Relaxed structures: Cmc21 Si2N2O(110) on Cmc21 Y3GaO6(110)

3 cells of Si2N2O(110) on 2 of Y3GaO6(110), with [1-10] along [001]; the film is strained by +3.4% and −2.8% in the plane and −0.9% along its normal. The learned potential PET-MAD placed the film on the substrate, for up to three pairs of terminations. DFT then relaxed up to 6 Å on each side of the interface, with the rest of the substrate held and the rest of the film rigid, and the same atoms of each slab alone.

The interface (12 Ga, 48 N, 96 O, 48 Si and 36 Y atoms), relaxed in r2SCAN+rVV10:
240
Lattice="5.3959 0 0 0 14.1467 0 0 0 51.84" pbc="T T F"
O 1.513 6.769 6.693
O 1.513 13.842 6.693
O 1.373 2.819 6.935
O 1.373 9.892 6.935
Y 2.256 4.748 6.973
Y 2.256 11.822 6.973
Ga 2.205 1.254 7.424
Ga 2.205 8.328 7.424
O 3.992 1.378 7.755
O 3.992 8.451 7.755
O 3.93 4.736 8.238
O 3.93 11.809 8.238
Y 5.176 6.663 8.35
Y 5.176 13.736 8.35
O 1.176 4.93 8.796
O 1.176 12.003 8.796
Y 5.353 3.001 8.883
Y 5.353 10.075 8.883
O 1.268 1.089 9.114
O 1.268 8.162 9.114
O 3.994 6.801 10.246
O 3.994 13.874 10.246
Y 2.69 4.803 10.411
Y 2.69 11.876 10.411
O 3.917 2.923 10.62
O 3.917 9.997 10.62
O 1.214 3.186 10.919
O 1.214 10.259 10.919
Y 2.436 1.34 11.02
Y 2.436 8.413 11.02
O 1.395 6.394 11.635
O 1.395 13.467 11.635
Ga 4.977 6.576 11.797
Ga 4.977 13.649 11.797
O 4.008 5.096 12.401
O 4.008 12.169 12.401
Y 5.145 3.146 12.524
Y 5.145 10.22 12.524
O 4.201 0.837 12.861
O 4.201 7.91 12.861
O 1.503 1.512 13.399
O 1.503 8.586 13.399
Y 2.447 6.276 13.736
Y 2.447 13.35 13.736
O 1.31 4.327 13.859
O 1.31 11.4 13.859
Ga 2.279 2.847 14.463
Ga 2.279 9.92 14.463
O 4.099 3.04 14.617
O 4.099 10.113 14.617
Y 5.145 1.023 15.187
Y 5.145 8.097 15.187
O 3.918 6.235 15.355
O 3.918 13.308 15.355
O 1.22 6.527 15.588
O 1.22 13.6 15.588
Y 0 4.613 15.871
Y 0 11.686 15.871
O 1.31 2.587 16.041
O 1.31 9.661 16.041
O 4.008 1.337 17.115
O 4.008 8.41 17.115
Y 2.698 6.385 17.284
Y 2.698 13.458 17.284
O 3.918 4.471 17.568
O 3.918 11.544 17.568
O 1.22 4.762 17.8
O 1.22 11.836 17.8
Y 2.447 2.901 17.969
Y 2.447 9.974 17.969
O 1.402 0.884 18.539
O 1.402 7.958 18.539
Ga 4.977 1.077 18.692
Ga 4.977 8.151 18.692
O 4.008 6.67 19.297
O 4.008 13.744 19.297
Y 5.145 4.721 19.42
Y 5.145 11.794 19.42
O 4.201 2.412 19.757
O 4.201 9.485 19.757
O 1.503 3.087 20.295
O 1.503 10.16 20.295
Y 2.447 0.778 20.631
Y 2.447 7.851 20.631
O 1.31 5.902 20.755
O 1.31 12.975 20.755
Ga 2.292 4.433 21.315
Ga 2.264 11.504 21.372
O 4.093 4.685 21.472
O 4.082 11.595 21.527
Y 5.144 2.6 22.005
Y 5.197 9.641 22.073
O 3.912 0.753 22.203
O 1.193 1.054 22.392
O 3.911 7.886 22.376
O 1.243 8.055 22.618
Y 0.008 6.166 22.846
Y 5.345 13.289 22.754
O 1.293 4.226 22.862
O 1.249 11.173 22.901
O 4.025 3.043 23.836
Y 2.663 0.875 24.128
O 3.844 12.942 24.273
Y 2.738 7.801 24.407
O 3.956 5.971 24.517
O 1.174 13.525 24.63
Y 2.452 4.319 24.726
O 3.572 9.767 24.938
Y 2.238 11.586 24.876
O 1.205 6.202 24.992
O 1.378 2.541 25.295
Ga 4.997 2.553 25.38
O 4.203 1.014 25.605
O 0.512 11.135 26.086
Y 5.076 13.366 26.215
O 3.955 3.653 26.501
Y 4.94 5.926 26.517
Ga 4.385 10.319 26.552
O 3.591 7.561 26.675
O 3.385 12.019 26.879
N 3.933 0.12 28.151
Si 3.591 3.556 28.183
Si 3.472 8.05 28.241
N 3.904 9.667 28.205
N 3.842 5.175 28.363
Si 3.301 12.754 28.393
O 2.047 3.112 28.583
O 1.929 7.759 28.701
O 1.718 12.527 28.722
N 4.754 2.651 29.096
N 4.696 7.385 29.294
N 4.497 12.032 29.448
Si 4.382 0.991 29.507
Si 0.836 3.36 29.716
Si 4.377 10.359 29.688
Si 4.456 5.752 29.787
Si 0.776 8.085 29.83
Si 0.595 12.785 29.895
N 0.632 5.034 30.103
N 0.451 0.31 30.183
N 0.524 9.734 30.158
O 3.185 0.864 30.64
O 3.183 10.052 30.762
O 3.347 5.556 30.971
Si 1.665 1.015 31.199
N 1.267 2.679 31.248
Si 1.67 10.426 31.249
Si 1.744 5.725 31.263
N 1.277 7.37 31.306
N 1.267 12.082 31.314
N 1.517 0.307 32.767
Si 1.09 3.357 32.834
N 1.477 5.014 32.792
N 1.479 9.731 32.798
Si 1.093 8.077 32.864
Si 1.098 12.803 32.863
O 4.964 3.108 33.37
O 4.964 7.824 33.37
O 4.964 12.539 33.37
N 2.257 2.661 33.935
N 2.257 7.377 33.935
N 2.257 12.093 33.935
Si 2.014 1.002 34.267
Si 2.014 5.717 34.267
Si 2.014 10.433 34.267
Si 3.755 3.363 34.439
Si 3.755 8.079 34.439
Si 3.755 12.795 34.439
N 3.511 0.306 34.771
N 3.511 5.021 34.771
N 3.511 9.737 34.771
O 0.81 0.745 35.342
O 0.81 5.461 35.342
O 0.81 10.176 35.342
Si 4.674 1.004 35.852
N 4.264 2.656 35.925
Si 4.674 5.719 35.852
N 4.264 7.371 35.925
Si 4.674 10.435 35.852
N 4.264 12.087 35.925
N 4.486 0.299 37.405
N 4.486 5.015 37.405
N 4.486 9.73 37.405
Si 4.083 3.361 37.478
Si 4.083 8.076 37.478
Si 4.083 12.792 37.478
O 2.554 3.108 37.996
O 2.554 7.824 37.996
O 2.554 12.539 37.996
N 5.243 2.661 38.56
N 5.243 7.377 38.56
N 5.243 12.093 38.56
Si 5 1.002 38.892
Si 5 5.717 38.892
Si 5 10.433 38.892
Si 1.345 3.363 39.064
Si 1.345 8.079 39.064
Si 1.345 12.795 39.064
N 1.102 0.306 39.396
N 1.102 5.021 39.396
N 1.102 9.737 39.396
O 3.796 0.745 39.967
O 3.796 5.461 39.967
O 3.796 10.176 39.967
Si 2.267 1.008 40.471
N 1.875 2.662 40.545
Si 2.267 5.723 40.471
N 1.875 7.377 40.545
Si 2.267 10.439 40.471
N 1.875 12.093 40.545
N 2.079 0.306 42.027
N 2.079 5.021 42.027
N 2.079 9.737 42.027
Si 1.673 3.362 42.099
Si 1.673 8.078 42.099
Si 1.673 12.793 42.099
O 0.124 3.11 42.555
O 0.124 7.826 42.555
O 0.124 12.541 42.555
N 2.835 2.67 43.196
N 2.835 7.386 43.196
N 2.835 12.101 43.196
Si 2.631 1.004 43.496
Si 2.631 5.719 43.496
Si 2.631 10.435 43.496
Si 4.367 3.332 43.74
Si 4.367 8.048 43.74
Si 4.367 12.763 43.74
N 4.132 0.299 43.971
N 4.132 5.015 43.971
N 4.132 9.73 43.971
O 1.444 0.626 44.596
O 1.444 5.341 44.596
O 1.444 10.057 44.596
Si 5.347 1.195 44.714
Si 5.347 5.911 44.714
Si 5.347 10.626 44.714
N 4.952 2.682 45.166
N 4.952 7.398 45.166
N 4.952 12.113 45.166

The strained slab of Cmc21 Si2N2O(110) alone (48 N, 24 O and 48 Si atoms), relaxed in r2SCAN+rVV10:
120
Lattice="5.3959 0 0 0 14.1467 0 0 0 30.24" pbc="T T F"
N 3.853 0.329 6.624
N 3.853 5.044 6.624
N 3.853 9.76 6.624
Si 3.468 3.551 7.055
Si 3.467 8.267 7.055
Si 3.467 12.982 7.055
O 1.973 2.985 7.179
O 1.973 7.7 7.179
O 1.973 12.416 7.179
N 4.69 2.661 7.795
N 4.69 7.376 7.795
N 4.69 12.092 7.795
Si 4.447 0.979 8.043
Si 4.447 5.695 8.043
Si 4.447 10.411 8.043
Si 0.791 3.366 8.284
Si 0.791 8.082 8.284
Si 0.791 12.797 8.283
N 0.592 0.317 8.579
N 0.592 5.033 8.579
N 0.592 9.748 8.579
O 3.304 0.779 9.239
O 3.304 5.494 9.239
O 3.304 10.21 9.239
Si 1.749 1.012 9.684
Si 1.749 5.727 9.684
Si 1.749 10.443 9.684
N 1.332 2.67 9.755
N 1.332 7.386 9.755
N 1.332 12.101 9.755
N 1.546 0.311 11.239
N 1.546 5.027 11.239
N 1.546 9.742 11.239
Si 1.149 3.373 11.315
Si 1.149 8.089 11.315
Si 1.149 12.804 11.315
O 5.019 3.116 11.827
O 5.019 7.832 11.827
O 5.019 12.548 11.827
N 2.313 2.67 12.391
N 2.313 7.385 12.391
N 2.313 12.101 12.391
Si 2.07 1.01 12.723
Si 2.07 5.725 12.723
Si 2.07 10.441 12.723
Si 3.811 3.372 12.895
Si 3.811 8.087 12.895
Si 3.811 12.803 12.895
N 3.567 0.314 13.227
N 3.567 5.03 13.227
N 3.567 9.745 13.227
O 0.866 0.753 13.798
O 0.866 5.469 13.798
O 0.866 10.185 13.798
Si 4.73 1.012 14.308
Si 4.73 5.727 14.308
Si 4.73 10.443 14.308
N 4.32 2.664 14.381
N 4.32 7.379 14.381
N 4.32 12.095 14.381
N 4.541 0.307 15.861
Si 4.139 3.369 15.934
N 4.541 5.023 15.861
Si 4.139 8.084 15.934
N 4.541 9.739 15.861
Si 4.139 12.8 15.934
O 2.61 3.116 16.452
O 2.61 7.832 16.452
O 2.61 12.548 16.452
N 5.299 2.67 17.017
N 5.299 7.385 17.017
N 5.299 12.101 17.017
Si 5.056 1.01 17.348
Si 5.056 5.725 17.348
Si 5.056 10.441 17.348
Si 1.401 3.372 17.52
Si 1.401 8.087 17.52
Si 1.401 12.803 17.52
N 1.158 0.314 17.852
N 1.158 5.03 17.852
N 1.158 9.745 17.852
O 3.852 0.753 18.423
O 3.852 5.469 18.423
O 3.852 10.185 18.423
Si 2.323 1.016 18.927
Si 2.323 5.732 18.927
Si 2.323 10.447 18.927
N 1.931 2.67 19.001
N 1.931 7.385 19.001
N 1.931 12.101 19.001
N 2.135 0.314 20.483
N 2.135 5.029 20.483
N 2.135 9.745 20.483
Si 1.729 3.37 20.556
Si 1.729 8.086 20.556
Si 1.729 12.801 20.556
O 0.18 3.118 21.011
O 0.18 7.834 21.011
O 0.18 12.549 21.011
N 2.89 2.678 21.653
N 2.89 7.394 21.653
N 2.89 12.109 21.653
Si 2.687 1.012 21.952
Si 2.687 5.727 21.952
Si 2.687 10.443 21.952
Si 4.423 3.34 22.196
Si 4.423 8.056 22.196
Si 4.423 12.771 22.196
N 4.188 0.307 22.427
N 4.188 5.023 22.427
N 4.188 9.738 22.427
O 1.5 0.634 23.053
O 1.5 5.349 23.053
O 1.5 10.065 23.053
Si 0.006 1.204 23.17
Si 0.006 5.919 23.17
Si 0.006 10.635 23.17
N 5.008 2.69 23.622
N 5.008 7.406 23.622
N 5.008 12.121 23.622
